Relaxed crystal structures

PbTi2O5 (Pmmn), relaxed in r2SCAN:
{"group": "Pmmn", "origin": 2, "cell": {"a": 3.744, "b": 11.586, "c": 5.071}, "sites": [["Pb", "2a", 0.25, 0.25, 0.1214], ["Ti", "4e", 0.25, 0.5954, 0.3965], ["O", "2b", 0.25, 0.75, 0.5317], ["O", "4e", 0.25, 0.0744, 0.4881], ["O", "4e", 0.25, 0.6158, 0.0637]]}
